Relaxed structures from a DFT study of a regular C-C bond near the interface of SiO2 on the polar faces of 4H-SiC (model 4)

They can include metastable forms and reference structures, such as a clean host or a free molecule. Learned potentials proposed many of the starting structures, and made any amorphous part.

A reaction's end (C92ClH9O62Si118), relaxed in HSE06:
282
Lattice="11.0972 0 0 -0.4268 11.089 0 -0.2095 -0.4619 25.8273" pbc="T T T"
C 10.216 9.209 0.567
C 1.646 0.388 0.728
C 9.737 1.119 0.731
C 6.712 1.916 0.699
C 0.764 3.326 0.723
C 8.886 4.117 0.665
C 7.176 9.961 0.683
C 3.77 2.569 0.844
C 5.922 4.712 0.82
C 2.945 5.529 0.792
C -0.042 6.277 0.775
C 8.045 7.027 0.808
C 5.069 7.732 0.84
C 2.186 8.559 0.771
C 4.181 10.661 0.761
Si 6.317 0.148 1.268
Si 8.45 2.368 1.31
Si 1.681 6.786 1.318
Si 9.769 7.516 1.323
Si 0.806 9.741 1.323
Si 8.919 10.454 1.266
Si 3.349 0.837 1.391
Si 0.35 1.604 1.355
Si 2.479 3.812 1.369
Si 10.595 4.566 1.354
Si 7.626 5.301 1.39
Si 4.645 6.001 1.375
Si 6.77 8.237 1.393
Si 5.445 3.053 1.53
Si 3.841 8.966 1.53
C 6.347 0.123 3.202
C 0.36 1.593 3.241
C 8.467 2.344 3.219
C 10.6 4.552 3.244
C 1.66 6.785 3.228
C 9.762 7.519 3.226
C 0.792 9.719 3.223
C 8.908 10.455 3.187
C 3.352 0.84 3.276
C 2.487 3.806 3.264
C 7.621 5.288 3.274
C 4.653 6.011 3.273
C 6.773 8.252 3.274
C 5.474 3.054 3.361
C 3.806 8.98 3.36
Si 9.746 1.098 3.843
Si 1.638 0.356 3.87
Si 6.777 1.827 3.89
Si 3.755 2.567 3.916
Si 0.779 3.318 3.873
Si 8.9 4.055 3.878
Si 5.921 4.792 3.918
Si 2.929 5.536 3.869
Si -0.056 6.285 3.851
Si 8.058 7.019 3.877
Si 5.083 7.736 3.919
Si 2.072 8.492 3.889
Si 10.18 9.233 3.853
Si 7.199 9.981 3.851
Si 4.226 10.721 3.899
C 9.743 1.095 5.74
C -0.065 6.275 5.741
C 10.175 9.235 5.743
C 7.192 9.977 5.747
C 1.638 0.357 5.755
C 6.772 1.829 5.776
C 3.768 2.569 5.785
C 0.778 3.312 5.754
C 8.898 4.048 5.762
C 5.918 4.791 5.788
C 2.923 5.534 5.752
C 8.048 7.012 5.762
C 5.068 7.746 5.789
C 2.064 8.494 5.766
C 4.216 10.716 5.777
Si 8.046 0.601 6.4
Si 5.062 1.343 6.412
Si 2.057 2.086 6.392
Si 10.173 2.815 6.393
Si 7.197 3.555 6.408
Si 4.202 4.298 6.39
Si 1.212 5.039 6.371
Si 9.326 5.775 6.382
Si 6.341 6.515 6.408
Si 3.351 7.256 6.389
Si 0.355 8 6.381
Si 8.467 8.742 6.38
Si 5.492 9.479 6.405
Si 2.5 10.221 6.389
Si 10.598 10.959 6.378
C 11.024 -0.125 8.268
C 8.038 0.6 8.294
C 5.059 1.336 8.303
C 2.058 2.094 8.274
C 10.17 2.812 8.293
C 7.195 3.553 8.302
C 4.204 4.29 8.268
C 1.21 5.036 8.253
C 9.317 5.772 8.27
C 6.324 6.512 8.288
C 3.347 7.252 8.271
C 0.35 7.999 8.271
C 8.458 8.739 8.27
C 5.485 9.478 8.303
C 2.498 10.219 8.277
Si 1.641 0.371 8.881
Si 9.737 1.087 8.926
Si 6.763 1.831 8.933
Si 3.771 2.569 8.893
Si 0.778 3.325 8.905
Si 8.904 4.051 8.925
Si 5.903 4.781 8.905
Si 2.921 5.516 8.872
Si -0.069 6.26 8.876
Si 8.029 7.006 8.882
Si 5.047 7.751 8.912
Si 2.069 8.486 8.88
Si 10.164 9.242 8.879
Si 7.192 9.97 8.929
Si 4.199 10.701 8.935
C 1.641 0.381 10.747
C 2.923 5.499 10.737
C -0.067 6.257 10.746
C 8.019 7.003 10.749
C 9.722 1.082 10.827
C 6.757 1.832 10.825
C 3.77 2.559 10.764
C 0.773 3.331 10.797
C 8.905 4.056 10.826
C 5.893 4.773 10.787
C 5.04 7.751 10.804
C 2.067 8.477 10.751
C 10.164 9.245 10.751
C 7.19 9.972 10.829
C 4.193 10.694 10.843
Si 1.652 6.733 11.34
Si 9.745 7.501 11.307
Si 0.791 9.736 11.324
Si 3.34 0.864 11.435
Si 0.342 1.597 11.384
Si 5.45 3.047 11.434
Si 2.503 3.775 11.402
Si 7.595 5.278 11.404
Si 4.607 6.013 11.386
Si 6.759 8.243 11.417
Si 6.334 0.111 11.475
Si 8.457 2.34 11.47
Si 10.61 4.571 11.483
Si 3.741 8.96 11.466
Si 8.896 10.434 11.499
C 9.737 7.497 13.12
C 0.309 1.601 13.231
C 1.688 6.673 13.183
C 0.83 9.772 13.151
C 5.283 3 13.347
C 2.616 3.646 13.303
C 7.555 5.267 13.286
C 4.585 6.016 13.257
C 6.766 8.238 13.306
C 6.332 0.115 13.379
C 3.364 1.015 13.369
C 8.425 2.361 13.383
C 3.714 8.954 13.427
C 10.64 4.595 13.486
C 8.906 10.402 13.513
Si 1.596 0.384 13.835
C 3.753 2.567 13.757
Si 8.089 7.007 13.8
Si 0.84 3.254 13.939
Si 5.801 4.764 13.879
Si 2.92 5.438 13.868
Si -0.012 6.468 13.912
Si 5.074 7.699 13.907
Si 1.884 8.41 13.894
Si 10.339 9.093 13.908
Si 9.727 1.107 13.951
Si 6.703 1.863 14.005
Si 8.854 4.108 14.006
Si 4.173 10.725 13.955
Si 7.13 9.93 14.05
H 3.743 2.59 14.843
C 0.369 8.006 15.117
O 1.198 0.277 15.437
O 8.44 6.981 15.408
O 5.654 4.899 15.509
O 2.821 5.386 15.51
O 5.372 7.505 15.52
O 9.902 1.267 15.585
O 6.888 1.967 15.638
O 0.853 2.934 15.574
O 8.625 4.361 15.634
O 4.272 10.536 15.584
O 6.8 9.862 15.689
Si 0.325 1.478 16.127
H 0.371 8.076 16.198
Si 8.472 5.757 16.471
Si 5.625 6.213 16.476
Si 5.479 10.194 16.609
Cl 3.299 1.369 16.889
Si 2.923 5.513 17.114
Si 6.763 1.866 17.247
H 2.807 2.51 17.235
O 7.055 6.033 17.267
O 9.797 5.777 17.39
O 4.321 6.293 17.445
O 6.233 0.382 17.534
O 1.463 6.093 17.528
O 0.387 1.436 17.716
O 5.687 2.973 17.709
O 4.897 9.208 17.781
O 3.266 4.152 17.951
O 8.074 1.96 18.219
Si -0.006 6.23 18.227
O -0.305 7.789 18.566
Si 4.568 3.51 18.733
Si 0.233 0.893 19.221
O 10.517 10.397 19.184
Si 4.611 9.639 19.332
O 3.999 -0.225 19.519
O 0.063 5.269 19.548
O 3.861 2.376 19.599
Si 0.007 8.965 19.631
Si 8.516 1.962 19.794
O 5.429 4.429 19.759
O 1.605 9.041 19.781
O 10.136 1.783 19.874
O 1.64 1.021 20.013
O 6.007 9.981 20.007
Si 3.251 1.028 20.196
O 2.259 6.497 20.236
O 4.043 8.389 20.202
O 7.926 3.375 20.374
Si 2.546 8.045 20.638
O 7.959 0.77 20.756
Si 1.096 5.481 20.759
Si 6.476 3.911 20.898
O 8.288 9.299 20.968
O -0.504 8.479 21.089
Si 7.086 10.349 21.106
O 1.816 4.181 21.403
O 5.822 2.619 21.609
O 3.63 1.121 21.783
O 8.591 6.765 21.753
Si 9.178 8.27 21.816
O 6.598 5.131 21.94
O 0.403 6.193 22.035
O 2.16 8.217 22.217
Si 4.579 2.194 22.526
O 6.551 10.064 22.613
Si 7.525 6.122 22.793
O 3.802 3.549 22.947
Si 2.446 4.383 22.901
Si 1.395 7.033 23.034
O 2.606 5.957 23.316
O 6.654 7.384 23.407
O 9.209 8.573 23.419
Si 6.251 8.948 23.752
O 5.205 1.575 23.895
O 8.275 5.197 23.934
O 4.646 9.03 23.976
O 0.991 1.425 24.131
O 7.657 2.569 24.07
O 10.126 3.254 24.114
O 1.482 3.91 24.081
O -0.005 10.058 24.095
O 2.977 -0.347 24.169
O 0.342 7.47 24.183
Si 10.389 8.681 24.532
Si 8.664 3.739 24.604
Si 1.48 0.004 24.703
Si 0.478 2.843 24.704
Si 6.275 2.291 24.877
Si 3.47 9.622 24.9
O 7.037 9.469 25.071
O 5.748 3.844 25.247
O 2.456 8.331 25.23
H 9.535 0.669 25.459
H 2.768 5.075 25.529
H -0.255 5.802 25.508
H 7.797 6.559 25.547
H 3.63 2.116 25.579
H 4.798 7.279 25.576

A reaction's end (C92ClH9O62Si118), relaxed in HSE06:
282
Lattice="11.0972 0 0 -0.4268 11.089 0 -0.2095 -0.4619 25.8273" pbc="T T T"
C 10.207 9.204 0.56
C 1.637 0.386 0.728
C 9.726 1.118 0.731
C 6.701 1.914 0.702
C 0.756 3.325 0.723
C 8.877 4.115 0.67
C 7.167 9.953 0.688
C 3.759 2.569 0.846
C 5.911 4.709 0.819
C 2.933 5.528 0.795
C -0.053 6.275 0.777
C 8.032 7.026 0.81
C 5.058 7.731 0.847
C 2.177 8.558 0.774
C 4.172 10.659 0.763
Si 6.308 0.146 1.268
Si 8.439 2.367 1.313
Si 1.669 6.786 1.321
Si 9.757 7.515 1.322
Si 0.794 9.739 1.322
Si 8.909 10.45 1.263
Si 3.339 0.836 1.393
Si 0.34 1.602 1.354
Si 2.469 3.812 1.372
Si 10.586 4.564 1.356
Si 7.614 5.299 1.391
Si 4.633 5.999 1.378
Si 6.758 8.234 1.402
Si 5.434 3.052 1.532
Si 3.83 8.967 1.535
C 6.333 0.127 3.204
C 0.345 1.595 3.241
C 8.451 2.347 3.221
C 10.585 4.554 3.247
C 1.645 6.788 3.231
C 9.745 7.521 3.226
C 0.777 9.722 3.223
C 8.893 10.457 3.185
C 3.338 0.844 3.279
C 2.473 3.809 3.268
C 7.604 5.291 3.276
C 4.638 6.014 3.277
C 6.757 8.255 3.281
C 5.459 3.058 3.364
C 3.792 8.985 3.366
Si 9.728 1.1 3.841
Si 1.623 0.36 3.871
Si 6.76 1.831 3.895
Si 3.741 2.571 3.921
Si 0.764 3.321 3.876
Si 8.883 4.06 3.879
Si 5.905 4.796 3.923
Si 2.914 5.539 3.873
Si -0.072 6.289 3.852
Si 8.041 7.022 3.881
Si 5.067 7.739 3.925
Si 2.056 8.497 3.891
Si 10.164 9.236 3.851
Si 7.183 9.985 3.854
Si 4.212 10.727 3.905
C 9.72 1.101 5.736
C -0.085 6.284 5.74
C 10.155 9.242 5.739
C 7.172 9.987 5.75
C 1.62 0.366 5.758
C 6.751 1.838 5.782
C 3.751 2.578 5.794
C 0.759 3.318 5.758
C 8.875 4.057 5.763
C 5.898 4.798 5.795
C 2.906 5.541 5.759
C 8.026 7.019 5.767
C 5.049 7.752 5.795
C 2.046 8.503 5.767
C 4.2 10.727 5.785
Si 8.023 0.611 6.407
Si 5.043 1.355 6.427
Si 2.043 2.096 6.4
Si 10.148 2.822 6.385
Si 7.175 3.563 6.416
Si 4.183 4.306 6.403
Si 1.191 5.048 6.371
Si 9.306 5.784 6.382
Si 6.318 6.52 6.418
Si 3.33 7.267 6.392
Si 0.335 8.01 6.38
Si 8.446 8.752 6.379
Si 5.472 9.487 6.41
Si 2.483 10.229 6.391
Si 10.576 10.968 6.37
C 10.996 -0.112 8.254
C 8.009 0.616 8.305
C 5.039 1.355 8.326
C 2.043 2.109 8.287
C 10.135 2.82 8.277
C 7.168 3.566 8.315
C 4.182 4.303 8.286
C 1.185 5.048 8.251
C 9.293 5.785 8.27
C 6.297 6.517 8.304
C 3.322 7.268 8.274
C 0.327 8.014 8.268
C 8.432 8.755 8.267
C 5.462 9.487 8.307
C 2.479 10.233 8.278
Si 1.61 0.38 8.868
Si 9.712 1.097 8.921
Si 3.758 2.59 8.931
Si 0.737 3.333 8.884
Si 8.879 4.064 8.922
Si 5.878 4.786 8.933
Si 2.895 5.536 8.874
Si -0.092 6.276 8.872
Si 8.006 7.024 8.878
Si 5.02 7.763 8.921
Si 2.044 8.504 8.884
Si 10.139 9.258 8.871
Si 7.166 9.985 8.936
Si 4.182 10.713 8.943
Si 6.742 1.851 8.962
C 1.601 0.388 10.72
C 2.891 5.526 10.735
C -0.091 6.28 10.742
C 7.994 7.032 10.738
C 10.134 9.266 10.739
C 9.7 1.09 10.817
C 3.751 2.591 10.835
C 0.707 3.338 10.756
C 8.875 4.076 10.819
C 5.871 4.779 10.838
C 5.008 7.765 10.814
C 2.038 8.504 10.757
C 7.159 9.992 10.836
C 4.178 10.714 10.847
C 6.747 1.859 10.876
Si 1.624 6.761 11.345
Si 9.721 7.528 11.296
Si 0.752 9.754 11.327
Si 3.289 0.856 11.405
Si 0.316 1.602 11.376
Si 2.406 3.812 11.36
Si 7.588 5.315 11.4
Si 4.579 6.028 11.405
Si 6.727 8.262 11.419
Si 6.317 0.139 11.508
Si 8.475 2.357 11.49
Si 5.451 3.054 11.529
Si 10.567 4.599 11.47
Si 3.713 8.99 11.476
Si 8.868 10.448 11.498
C 9.728 7.537 13.103
C 0.31 1.588 13.228
C 2.279 3.721 13.201
C 1.67 6.705 13.189
C 0.756 9.76 13.162
C 3.187 0.933 13.267
C 7.61 5.374 13.261
C 4.564 6.017 13.278
C 6.728 8.258 13.307
C 6.333 0.179 13.417
C 8.598 2.379 13.392
C 3.682 9.018 13.43
H 4.031 2.805 13.477
C 10.545 4.668 13.469
C 8.874 10.406 13.508
C 5.814 3.14 13.607
C 3.061 2.463 13.696
Si 1.555 0.343 13.829
Si 8.101 7.078 13.792
Si 0.644 3.314 13.917
Si 5.946 4.955 13.932
Si 2.869 5.422 13.851
Si -0.038 6.503 13.903
Si 5.019 7.751 13.919
Si 1.853 8.437 13.904
Si 10.294 9.098 13.914
Si 9.8 1.073 13.972
Si 8.834 4.177 14.018
Si 4.13 10.819 13.986
Si 7.019 1.827 14.134
Si 7.096 9.945 14.052
H 2.896 2.443 14.76
C 0.334 8.024 15.128
Cl 5.031 2.575 15.221
O 8.435 7.063 15.403
O 1.493 0.455 15.483
O 5.813 5.158 15.538
O 2.862 5.348 15.483
O 5.274 7.66 15.55
O 10.075 1.092 15.6
O 0.734 3.03 15.558
O 8.573 4.454 15.642
O 4.202 10.591 15.618
O 7.497 1.76 15.73
O 6.762 9.864 15.68
Si 0.444 1.524 16.144
H 0.332 8.073 16.21
Si 8.457 5.858 16.491
Si 5.638 6.416 16.542
Si 5.438 10.191 16.595
Si 2.99 5.444 17.086
Si 7.01 1.746 17.277
O 7.08 6.248 17.336
O 9.808 5.82 17.379
O 6.21 0.381 17.508
O 1.509 5.965 17.53
O 4.301 6.354 17.46
O 0.544 1.486 17.734
O 5.969 2.919 17.701
O 3.478 4.058 17.779
O 4.954 9.176 17.789
Si 0.041 6.207 18.204
O 8.244 1.74 18.324
O -0.193 7.785 18.524
Si 4.728 3.421 18.61
O -0.49 10.4 19.143
Si 0.333 0.897 19.219
Si 4.649 9.616 19.331
O 3.978 -0.299 19.427
O 3.988 2.239 19.379
O 0.071 5.277 19.549
Si 0.066 8.958 19.608
O 5.501 4.35 19.705
O 1.655 9.027 19.817
O 10.262 1.763 19.942
Si 8.64 1.891 19.89
O 1.724 1.019 20.024
O 5.999 10.09 20.027
Si 3.333 0.993 20.122
O 2.296 6.482 20.243
O 4.103 8.373 20.231
O 8.004 3.321 20.376
Si 2.598 8.024 20.657
Si 1.113 5.48 20.753
O 8.096 0.726 20.887
Si 6.542 3.871 20.863
O 8.241 9.206 20.939
O -0.507 8.474 21.043
Si 7.11 10.325 21.136
O 1.819 4.168 21.393
O 5.886 2.594 21.596
O 3.726 1.111 21.701
O 8.632 6.719 21.757
Si 9.19 8.234 21.79
O 6.635 5.105 21.893
O 0.423 6.196 22.028
O 2.2 8.194 22.235
Si 4.628 2.183 22.495
O 6.562 10.031 22.631
Si 7.537 6.094 22.776
O 3.827 3.53 22.896
Si 2.464 4.356 22.886
Si 1.415 7.015 23.041
O 2.616 5.927 23.322
O 6.657 7.354 23.386
O 9.225 8.562 23.391
Si 6.252 8.912 23.758
O 5.216 1.57 23.882
O 8.263 5.182 23.939
O 4.647 9.012 23.987
O 0.965 1.406 24.132
O 7.662 2.557 24.082
O 10.133 3.268 24.117
O 1.516 3.866 24.073
O 0.008 10.036 24.09
O 2.979 -0.346 24.168
O 0.349 7.451 24.183
Si 10.392 8.663 24.52
Si 8.664 3.732 24.611
Si 1.477 -0.007 24.701
Si 0.48 2.835 24.702
Si 6.271 2.287 24.879
Si 3.467 9.616 24.9
O 7.039 9.423 25.079
O 5.736 3.838 25.246
O 2.449 8.329 25.233
H 9.522 0.671 25.46
H 2.753 5.074 25.532
H -0.265 5.8 25.511
H 7.778 6.56 25.548
H 3.619 2.117 25.581
H 4.787 7.279 25.583
